Relaxed structures from a DFT study of interstitial Mg in Si (Fd-3m)

They can include metastable forms, forms that only their symmetry keeps from distorting, and reference structures, such as a clean host or a free molecule. Many lattices were held, and may come from another functional. Learned potentials proposed many of the starting structures, and made any amorphous part.

A supercell with the defect (1 Mg and 64 Si atoms, charge +2), relaxed in r2SCAN:
65
Lattice="10.8884 0 0 0 0 10.8885 0 -10.8885 0" pbc="T T T"
Si 0.668 -10.193 0.672
Si 6.146 -10.217 0.659
Si 3.393 -7.465 0.659
Si 8.847 -7.484 0.678
Si 0.687 -4.779 0.67
Si 6.127 -4.764 0.679
Si 3.418 -2.054 0.672
Si 8.832 -2.035 0.67
Si 4.842 -8.769 1.962
Si 10.206 -8.84 2.035
Si 2.046 -6.121 2.04
Si 7.492 -6.118 2.03
Si 10.148 -3.463 1.985
Si 4.771 -3.405 2.035
Si 2.047 -0.675 1.991
Si 7.489 -0.677 2.041
Si 3.497 -10.114 3.308
Si 0.603 -2.119 3.329
Si 8.841 -10.194 3.39
Si 0.667 -7.475 3.388
Si 6.146 -7.465 3.41
Si 3.416 -4.769 3.39
Si 8.832 -4.779 3.419
Si 6.135 -2.055 3.388
Si 2.047 -8.796 4.757
Si 7.489 -8.845 4.76
Si 4.766 -6.122 4.76
Si 10.21 -6.127 4.765
Si 2.038 -3.453 4.77
Si 7.484 -3.401 4.764
Mg 2.05 -0.672 4.757
Si 4.815 -0.676 4.757
Si 10.157 -0.684 4.769
Si 6.134 -10.194 6.136
Si 3.417 -7.477 6.136
Si 8.831 -7.473 6.119
Si 0.661 -4.776 6.146
Si 6.137 -4.78 6.119
Si 8.835 -2.062 6.146
Si 0.603 -10.131 6.204
Si 3.479 -2.119 6.204
Si 4.769 -8.842 7.486
Si 10.146 -8.788 7.548
Si 2.043 -6.128 7.485
Si 7.486 -6.125 7.489
Si 4.823 -3.465 7.548
Si 10.198 -3.413 7.497
Si 2.036 -0.687 7.538
Si 7.483 -0.68 7.484
Si 6.125 -7.486 8.846
Si 3.415 -10.196 8.852
Si 8.831 -10.224 8.863
Si 0.686 -7.473 8.863
Si 3.387 -4.78 8.863
Si 8.839 -4.771 8.855
Si 0.66 -2.062 8.862
Si 6.137 -2.036 8.862
Si 2.045 -8.846 10.204
Si 7.491 -8.836 10.202
Si 4.775 -6.12 10.202
Si 10.206 -6.124 10.208
Si 2.042 -3.402 10.212
Si 7.487 -3.405 10.208
Si 4.765 -0.677 10.204
Si 10.209 -0.68 10.212

A supercell with the defect (1 Mg and 64 Si atoms, charge +2), relaxed in HSE06:
65
Lattice="10.8884 0 0 0 0 10.8885 0 -10.8885 0" pbc="T T T"
Si 0.668 -10.193 0.672
Si 6.146 -10.218 0.659
Si 3.393 -7.465 0.659
Si 8.847 -7.484 0.679
Si 0.687 -4.779 0.669
Si 6.126 -4.764 0.679
Si 3.418 -2.054 0.672
Si 8.831 -2.035 0.669
Si 4.843 -8.768 1.961
Si 10.206 -8.84 2.035
Si 2.046 -6.121 2.041
Si 7.492 -6.118 2.031
Si 10.147 -3.464 1.983
Si 4.771 -3.405 2.035
Si 2.048 -0.675 1.991
Si 7.489 -0.676 2.041
Si 3.497 -10.114 3.309
Si 0.602 -2.12 3.328
Si 8.841 -10.194 3.39
Si 0.667 -7.476 3.388
Si 6.146 -7.465 3.41
Si 3.416 -4.769 3.39
Si 8.831 -4.779 3.419
Si 6.135 -2.055 3.388
Si 2.047 -8.796 4.757
Si 7.489 -8.845 4.76
Si 4.766 -6.122 4.76
Si 10.21 -6.127 4.764
Si 2.039 -3.453 4.769
Si 7.484 -3.401 4.764
Mg 2.05 -0.672 4.757
Si 4.815 -0.676 4.757
Si 10.158 -0.684 4.769
Si 6.133 -10.194 6.137
Si 3.417 -7.477 6.137
Si 8.83 -7.473 6.119
Si 0.661 -4.776 6.146
Si 6.138 -4.78 6.119
Si 8.835 -2.062 6.146
Si 0.602 -10.131 6.205
Si 3.479 -2.12 6.205
Si 4.769 -8.842 7.486
Si 10.145 -8.787 7.549
Si 2.043 -6.127 7.484
Si 7.486 -6.125 7.489
Si 4.824 -3.466 7.549
Si 10.199 -3.412 7.496
Si 2.037 -0.686 7.537
Si 7.484 -0.68 7.484
Si 6.125 -7.486 8.846
Si 3.415 -10.196 8.853
Si 8.831 -10.224 8.863
Si 0.687 -7.473 8.863
Si 3.387 -4.78 8.863
Si 8.84 -4.771 8.855
Si 0.66 -2.062 8.862
Si 6.137 -2.036 8.863
Si 2.045 -8.846 10.204
Si 7.491 -8.836 10.202
Si 4.774 -6.12 10.202
Si 10.206 -6.124 10.208
Si 2.042 -3.401 10.211
Si 7.487 -3.405 10.208
Si 4.765 -0.677 10.204
Si 10.209 -0.68 10.211

A supercell with the defect (1 Mg and 64 Si atoms, charge +2), relaxed in PBEsol:
65
Lattice="10.8884 0 0 0 0 10.8885 0 -10.8885 0" pbc="T T T"
Si 0.669 -10.192 0.673
Si 6.148 -10.219 0.656
Si 3.391 -7.462 0.656
Si 8.847 -7.484 0.679
Si 0.688 -4.78 0.669
Si 6.126 -4.763 0.679
Si 3.418 -2.053 0.673
Si 8.831 -2.034 0.669
Si 4.852 -8.759 1.953
Si 10.207 -8.839 2.035
Si 2.046 -6.121 2.042
Si 7.493 -6.118 2.03
Si 10.139 -3.471 1.981
Si 4.771 -3.404 2.035
Si 2.048 -0.674 1.994
Si 7.49 -0.676 2.042
Si 3.505 -10.106 3.3
Si 0.598 -2.124 3.323
Si 8.844 -10.195 3.39
Si 0.668 -7.476 3.388
Si 6.149 -7.462 3.413
Si 3.416 -4.767 3.39
Si 8.829 -4.782 3.424
Si 6.134 -2.054 3.388
Si 2.048 -8.799 4.756
Si 7.49 -8.847 4.76
Si 4.764 -6.121 4.76
Si 10.212 -6.128 4.766
Si 2.038 -3.451 4.77
Si 7.483 -3.399 4.766
Mg 2.052 -0.671 4.754
Si 4.812 -0.675 4.756
Si 10.16 -0.685 4.77
Si 6.133 -10.194 6.136
Si 3.417 -7.478 6.136
Si 8.83 -7.473 6.118
Si 0.661 -4.775 6.147
Si 6.138 -4.781 6.118
Si 8.836 -2.062 6.147
Si 0.599 -10.128 6.207
Si 3.483 -2.124 6.208
Si 4.769 -8.842 7.486
Si 2.042 -6.129 7.483
Si 7.486 -6.125 7.489
Si 10.197 -3.414 7.498
Si 2.035 -0.688 7.534
Si 7.482 -0.681 7.483
Si 10.139 -8.785 7.555
Si 4.826 -3.472 7.555
Si 3.414 -10.197 8.85
Si 6.125 -7.486 8.845
Si 8.83 -10.229 8.865
Si 0.688 -7.473 8.864
Si 3.383 -4.781 8.866
Si 8.838 -4.772 8.856
Si 0.659 -2.063 8.861
Si 6.137 -2.034 8.864
Si 2.046 -8.848 10.204
Si 7.492 -8.835 10.201
Si 4.776 -6.119 10.201
Si 10.206 -6.124 10.208
Si 2.042 -3.4 10.213
Si 7.487 -3.405 10.208
Si 4.763 -0.677 10.204
Si 10.212 -0.681 10.213

A supercell with the defect (1 Mg and 64 Si atoms, charge +2), relaxed in RPBE:
65
Lattice="10.8884 0 0 0 0 10.8885 0 -10.8885 0" pbc="T T T"
Si 0.669 -10.192 0.672
Si 6.148 -10.219 0.657
Si 3.392 -7.463 0.657
Si 8.847 -7.484 0.679
Si 0.688 -4.78 0.669
Si 6.127 -4.763 0.679
Si 3.418 -2.053 0.672
Si 8.831 -2.034 0.669
Si 4.85 -8.761 1.955
Si 10.206 -8.84 2.035
Si 2.046 -6.121 2.042
Si 7.493 -6.118 2.03
Si 10.14 -3.47 1.981
Si 4.771 -3.404 2.035
Si 2.047 -0.675 1.993
Si 7.49 -0.676 2.042
Si 3.503 -10.107 3.301
Si 0.598 -2.124 3.324
Si 8.843 -10.194 3.39
Si 0.668 -7.476 3.388
Si 6.148 -7.463 3.413
Si 3.416 -4.768 3.39
Si 8.83 -4.781 3.423
Si 6.135 -2.054 3.388
Si 2.047 -8.798 4.757
Si 7.489 -8.847 4.76
Si 4.764 -6.121 4.76
Si 10.211 -6.128 4.765
Si 2.038 -3.452 4.769
Si 7.483 -3.399 4.766
Mg 2.051 -0.671 4.755
Si 4.813 -0.675 4.757
Si 10.159 -0.684 4.769
Si 6.133 -10.194 6.136
Si 3.417 -7.478 6.136
Si 8.83 -7.473 6.118
Si 0.661 -4.775 6.146
Si 6.138 -4.78 6.118
Si 8.836 -2.061 6.146
Si 0.599 -10.127 6.208
Si 3.484 -2.124 6.208
Si 4.769 -8.842 7.486
Si 2.042 -6.129 7.483
Si 7.486 -6.125 7.489
Si 10.198 -3.413 7.497
Si 2.036 -0.687 7.536
Si 7.483 -0.681 7.483
Si 10.14 -8.785 7.554
Si 4.826 -3.471 7.554
Si 6.125 -7.486 8.845
Si 3.415 -10.196 8.851
Si 8.83 -10.228 8.865
Si 0.688 -7.473 8.864
Si 3.383 -4.781 8.865
Si 8.839 -4.771 8.855
Si 0.66 -2.063 8.861
Si 6.138 -2.034 8.864
Si 2.045 -8.847 10.204
Si 7.492 -8.836 10.201
Si 4.776 -6.119 10.201
Si 10.206 -6.124 10.208
Si 2.042 -3.4 10.213
Si 7.487 -3.405 10.208
Si 4.763 -0.677 10.204
Si 10.211 -0.681 10.212
